Relaxed structures: Im-3m Li(110) on P63/mmc Nb2GaC(0001)

13 cells of Li(110) on 13 of Nb2GaC(0001), with [1-12] along [5-4-10]; the film is strained by +2.2% and −2.9% in the plane and +0.8% along its normal. The learned potential PET-MAD placed the film on the substrate, for up to three pairs of terminations. DFT then relaxed up to 6 Å on each side of the interface, with the rest of the substrate held and the rest of the film rigid, and the same atoms of each slab alone.

The interface (C26Ga26Li65Nb52), relaxed in r2SCAN+rVV10:
169
Lattice="-1.5631 8.122 0 -12.5046 -5.4146 0 0 0 38.4" pbc="T T F"
Ga -12.501 -3.614 7.399
Ga -9.375 -3.614 7.399
Ga -10.938 -0.906 7.399
Ga -7.812 -0.906 7.399
Ga -4.686 -0.906 7.399
Ga -12.501 1.801 7.399
Ga -9.375 1.801 7.399
Ga -6.249 1.801 7.399
Ga -3.123 1.801 7.399
Ga -7.812 4.508 7.399
Ga -4.686 4.508 7.399
Ga -1.56 4.508 7.399
Ga -3.123 7.216 7.399
Nb -10.944 -4.513 9.5
Nb -12.507 -1.805 9.5
Nb -9.38 -1.805 9.5
Nb -6.254 -1.805 9.5
Nb -10.944 0.902 9.5
Nb -7.817 0.902 9.5
Nb -4.691 0.902 9.5
Nb -1.565 0.902 9.5
Nb -9.381 3.61 9.5
Nb -6.254 3.61 9.5
Nb -3.128 3.609 9.5
Nb -4.691 6.317 9.5
Nb -1.565 6.317 9.5
C -10.945 -2.708 10.725
C -7.819 -2.708 10.725
C -12.508 0 10.725
C -9.382 0 10.725
C -6.256 0 10.725
C -3.129 0 10.725
C -0.003 0 10.725
C -10.945 2.707 10.725
C -7.819 2.707 10.725
C -4.692 2.707 10.725
C -1.566 2.707 10.725
C -6.256 5.414 10.725
C -3.129 5.414 10.725
Nb -12.507 -3.61 11.95
Nb -9.381 -3.61 11.95
Nb -10.944 -0.902 11.95
Nb -7.818 -0.902 11.95
Nb -4.692 -0.902 11.95
Nb -12.507 1.805 11.95
Nb -9.381 1.805 11.95
Nb -6.255 1.805 11.95
Nb -3.129 1.805 11.95
Nb -7.818 4.512 11.95
Nb -4.692 4.512 11.95
Nb -1.566 4.512 11.95
Nb -3.129 7.219 11.95
Ga -10.941 -4.512 14.112
Ga -12.505 -1.805 14.112
Ga -9.378 -1.805 14.112
Ga -6.252 -1.805 14.112
Ga -10.941 0.902 14.112
Ga -7.815 0.902 14.112
Ga -4.689 0.902 14.112
Ga -1.563 0.902 14.112
Ga -9.378 3.61 14.112
Ga -6.252 3.61 14.112
Ga -3.126 3.61 14.112
Ga -4.689 6.317 14.112
Ga -1.563 6.317 14.112
Nb -12.512 -3.611 16.281
Nb -9.386 -3.608 16.277
Nb -10.949 -0.904 16.278
Nb -7.822 -0.9 16.276
Nb -4.694 -0.901 16.279
Nb -12.512 1.804 16.279
Nb -9.386 1.808 16.275
Nb -6.257 1.808 16.277
Nb -3.131 1.805 16.282
Nb -7.822 4.516 16.277
Nb -4.695 4.512 16.281
Nb -1.57 4.509 16.282
Nb -3.132 7.218 16.281
C -10.94 -2.71 17.526
C -7.815 -2.706 17.521
C -12.502 -0.005 17.526
C -9.377 -0.001 17.519
C -6.252 0.001 17.521
C -3.126 -0.002 17.528
C -10.943 2.707 17.521
C -7.818 2.711 17.52
C -4.692 2.708 17.527
C -1.563 2.703 17.53
C -6.252 5.415 17.525
C -3.123 5.41 17.529
C -1.563 8.118 17.528
Nb -10.937 -4.513 18.712
Nb -12.497 -1.81 18.715
Nb -9.372 -1.802 18.71
Nb -6.249 -1.8 18.708
Nb -10.931 0.903 18.705
Nb -7.811 0.91 18.702
Nb -4.687 0.904 18.711
Nb -1.558 0.897 18.716
Nb -9.38 3.614 18.707
Nb -6.256 3.614 18.712
Nb -3.124 3.605 18.717
Nb -4.68 6.315 18.712
Nb -1.55 6.312 18.712
Li -12.552 -3.592 21.233
Li -9.483 -3.498 21.225
Li -4.654 -0.914 21.183
Li -11.013 -0.827 21.203
Li -7.854 -0.778 21.192
Li -12.46 1.838 21.217
Li -6.246 1.849 21.211
Li -3.123 1.772 21.225
Li -9.385 1.892 21.205
Li -4.766 4.488 21.205
Li -1.627 4.499 21.207
Li -7.95 4.595 21.207
Li -3.056 7.17 21.212
Li -11.527 -4.969 23.841
Li -11.01 -2.146 23.841
Li -13.431 0.305 23.827
Li -10.499 0.751 23.831
Li -7.546 1.457 23.846
Li -4.507 2.276 23.838
Li -1.491 2.854 23.829
Li -10.018 3.648 23.832
Li -8.025 -1.566 23.89
Li -5.059 -0.683 23.918
Li -2.053 0.011 23.857
Li -6.905 4.444 23.861
Li -3.885 5.225 23.852
Li -12.74 -3.807 26.333
Li -9.735 -3.182 26.333
Li -6.729 -2.557 26.333
Li -12.259 -0.891 26.333
Li -9.254 -0.266 26.333
Li -6.248 0.359 26.333
Li -3.242 0.983 26.333
Li -11.778 2.025 26.333
Li -8.773 2.65 26.333
Li -5.767 3.274 26.333
Li -2.761 3.899 26.333
Li -5.286 6.19 26.333
Li -2.28 6.815 26.333
Li -11.48 -4.952 28.764
Li -10.999 -2.037 28.764
Li -7.993 -1.412 28.764
Li -4.987 -0.787 28.764
Li -1.981 -0.163 28.764
Li -13.524 0.254 28.764
Li -10.518 0.879 28.764
Li -7.512 1.504 28.764
Li -4.506 2.128 28.764
Li -1.501 2.753 28.764
Li -10.037 3.794 28.764
Li -7.031 4.419 28.764
Li -4.025 5.044 28.764
Li -12.742 -3.8 31.142
Li -9.736 -3.175 31.142
Li -6.73 -2.55 31.142
Li -12.261 -0.884 31.142
Li -9.255 -0.259 31.142
Li -6.249 0.365 31.142
Li -3.243 0.99 31.142
Li -11.78 2.031 31.142
Li -8.774 2.656 31.142
Li -5.768 3.281 31.142
Li -2.762 3.906 31.142
Li -5.287 6.196 31.142
Li -2.281 6.821 31.142

The strained slab of Im-3m Li(110) alone (Li65), relaxed in r2SCAN+rVV10:
65
Lattice="-1.5631 8.122 0 -12.5046 -5.4146 0 0 0 23.04" pbc="T T F"
Li -12.728 -3.81 6.714
Li -9.722 -3.185 6.714
Li -6.716 -2.561 6.714
Li -12.247 -0.894 6.714
Li -9.241 -0.27 6.714
Li -6.235 0.355 6.714
Li -3.229 0.98 6.714
Li -11.766 2.021 6.714
Li -8.76 2.646 6.714
Li -5.754 3.271 6.714
Li -2.748 3.895 6.714
Li -5.273 6.186 6.714
Li -2.267 6.811 6.714
Li -11.464 -4.96 9.09
Li -10.983 -2.045 9.09
Li -7.977 -1.42 9.09
Li -4.971 -0.795 9.09
Li -1.965 -0.17 9.09
Li -13.508 0.246 9.09
Li -10.502 0.871 9.09
Li -7.496 1.496 9.09
Li -4.49 2.12 9.09
Li -1.484 2.745 9.09
Li -10.021 3.787 9.09
Li -7.015 4.411 9.09
Li -4.009 5.036 9.09
Li -12.726 -3.818 11.517
Li -9.72 -3.193 11.517
Li -6.714 -2.568 11.517
Li -12.245 -0.902 11.517
Li -9.239 -0.277 11.517
Li -6.234 0.348 11.517
Li -3.228 0.972 11.517
Li -11.764 2.014 11.517
Li -8.758 2.638 11.517
Li -5.752 3.263 11.517
Li -2.747 3.888 11.517
Li -5.272 6.179 11.517
Li -2.266 6.803 11.517
Li -11.466 -4.964 13.948
Li -10.985 -2.048 13.948
Li -7.979 -1.423 13.948
Li -4.973 -0.798 13.948
Li -1.967 -0.174 13.948
Li -13.51 0.243 13.948
Li -10.504 0.868 13.948
Li -7.498 1.492 13.948
Li -4.492 2.117 13.948
Li -1.486 2.742 13.948
Li -10.023 3.783 13.948
Li -7.017 4.408 13.948
Li -4.011 5.033 13.948
Li -12.727 -3.811 16.326
Li -9.722 -3.186 16.326
Li -6.716 -2.561 16.326
Li -12.246 -0.895 16.326
Li -9.241 -0.271 16.326
Li -6.235 0.354 16.326
Li -3.229 0.979 16.326
Li -11.766 2.02 16.326
Li -8.76 2.645 16.326
Li -5.754 3.27 16.326
Li -2.748 3.895 16.326
Li -5.273 6.185 16.326
Li -2.267 6.81 16.326

The interface (C26Ga26Li65Nb52), relaxed in r2SCAN+rVV10:
169
Lattice="-1.5631 8.122 0 -12.5046 -5.4146 0 0 0 38.4" pbc="T T F"
Nb -12.502 -3.61 7.612
Nb -9.376 -3.61 7.612
Nb -10.939 -0.903 7.612
Nb -7.813 -0.903 7.612
Nb -4.686 -0.903 7.612
Nb -12.502 1.804 7.612
Nb -9.376 1.804 7.612
Nb -6.25 1.804 7.612
Nb -3.123 1.804 7.612
Nb -7.813 4.512 7.612
Nb -4.686 4.512 7.612
Nb -1.56 4.512 7.612
Nb -3.123 7.219 7.612
C -10.939 -2.708 8.775
C -7.813 -2.708 8.775
C -12.502 -0.001 8.775
C -9.376 -0.001 8.775
C -6.25 -0.001 8.775
C -3.123 -0.001 8.775
C -14.065 2.706 8.775
C -10.939 2.706 8.775
C -7.813 2.706 8.775
C -4.686 2.706 8.775
C -1.56 2.706 8.775
C -6.25 5.413 8.775
C -3.123 5.413 8.775
Nb -10.938 -4.512 9.986
Nb -12.501 -1.804 9.986
Nb -9.375 -1.804 9.986
Nb -6.248 -1.804 9.986
Nb -10.938 0.903 9.986
Nb -7.811 0.903 9.986
Nb -4.685 0.903 9.986
Nb -1.559 0.903 9.986
Nb -9.375 3.61 9.986
Nb -6.248 3.61 9.986
Nb -3.122 3.61 9.986
Nb -4.685 6.317 9.986
Nb -1.559 6.317 9.986
Ga -12.505 -3.61 12.148
Ga -9.378 -3.61 12.148
Ga -10.941 -0.902 12.148
Ga -7.815 -0.902 12.148
Ga -4.689 -0.902 12.148
Ga -12.505 1.805 12.148
Ga -9.378 1.805 12.148
Ga -6.252 1.805 12.148
Ga -3.126 1.805 12.148
Ga -7.815 4.512 12.148
Ga -4.689 4.512 12.148
Ga -1.563 4.512 12.148
Ga -3.126 7.22 12.148
Nb -10.933 -4.515 14.303
Nb -12.495 -1.806 14.302
Nb -9.371 -1.803 14.303
Nb -6.244 -1.801 14.304
Nb -10.933 0.901 14.305
Nb -7.808 0.903 14.304
Nb -4.678 0.902 14.307
Nb -1.553 0.899 14.305
Nb -9.369 3.611 14.302
Nb -6.243 3.612 14.301
Nb -3.117 3.61 14.303
Nb -4.68 6.319 14.307
Nb -1.556 6.315 14.306
C -10.94 -2.706 15.529
C -7.818 -2.703 15.53
C -12.505 -0.002 15.533
C -9.381 0.001 15.537
C -6.255 0.003 15.536
C -3.12 -0.002 15.543
C -10.938 2.707 15.529
C -7.814 2.711 15.529
C -4.687 2.71 15.53
C -1.56 2.706 15.529
C -6.254 5.419 15.534
C -3.128 5.416 15.54
C -1.564 8.116 15.536
Nb -12.509 -3.614 16.738
Nb -9.387 -3.613 16.739
Nb -10.953 -0.907 16.746
Nb -7.826 -0.902 16.746
Nb -4.7 -0.898 16.747
Nb -12.505 1.803 16.741
Nb -9.382 1.809 16.744
Nb -6.259 1.811 16.739
Nb -3.131 1.808 16.743
Nb -7.827 4.514 16.739
Nb -4.703 4.509 16.744
Nb -1.571 4.505 16.742
Nb -3.13 7.216 16.759
Ga -10.924 -4.518 18.972
Ga -12.532 -1.852 18.97
Ga -9.406 -1.832 18.968
Ga -6.263 -1.802 18.966
Ga -10.891 0.905 18.961
Ga -7.765 0.919 18.962
Ga -1.526 0.924 18.968
Ga -4.661 0.962 18.962
Ga -9.39 3.647 18.974
Ga -6.305 3.62 18.973
Ga -3.16 3.641 18.972
Ga -4.714 6.301 18.961
Ga -1.477 6.276 18.965
Li -10.996 -0.909 20.935
Li -7.871 -0.858 20.929
Li -4.713 -0.833 20.909
Li -12.441 1.77 20.948
Li -9.319 1.829 20.938
Li -3.067 1.816 20.946
Li -3.092 7.164 20.881
Li -12.457 -3.662 20.982
Li -9.385 -3.612 20.99
Li -6.221 1.846 20.954
Li -4.768 4.514 20.954
Li -1.594 4.468 20.954
Li -7.862 4.566 20.98
Li -10.196 0.45 23.537
Li -10.691 -2.405 23.553
Li -7.689 -2.004 23.574
Li -4.686 -1.392 23.63
Li -1.675 -0.483 23.615
Li -13.135 -0.021 23.563
Li -7.26 0.893 23.555
Li -4.273 1.616 23.57
Li -1.216 2.455 23.562
Li -12.719 2.887 23.586
Li -9.704 3.297 23.556
Li -6.671 3.805 23.561
Li -3.616 4.63 23.575
Li -12.427 -4.256 26.054
Li -9.421 -3.631 26.054
Li -11.946 -1.34 26.054
Li -8.94 -0.716 26.054
Li -5.934 -0.091 26.054
Li -2.928 0.534 26.054
Li -11.465 1.575 26.054
Li -8.459 2.2 26.054
Li -5.453 2.825 26.054
Li -2.447 3.449 26.054
Li -7.978 5.115 26.054
Li -4.972 5.74 26.054
Li -1.966 6.365 26.054
Li -10.685 -2.486 28.485
Li -7.679 -1.862 28.485
Li -4.673 -1.237 28.485
Li -1.668 -0.612 28.485
Li -13.21 -0.196 28.485
Li -10.204 0.429 28.485
Li -7.198 1.054 28.485
Li -4.192 1.679 28.485
Li -1.187 2.303 28.485
Li -12.729 2.72 28.485
Li -9.723 3.345 28.485
Li -6.717 3.969 28.485
Li -3.712 4.594 28.485
Li -12.428 -4.25 30.863
Li -9.422 -3.625 30.863
Li -11.947 -1.334 30.863
Li -8.941 -0.709 30.863
Li -5.935 -0.084 30.863
Li -2.929 0.54 30.863
Li -11.466 1.582 30.863
Li -8.46 2.206 30.863
Li -5.454 2.831 30.863
Li -2.448 3.456 30.863
Li -7.979 5.122 30.863
Li -4.973 5.747 30.863
Li -1.967 6.372 30.863
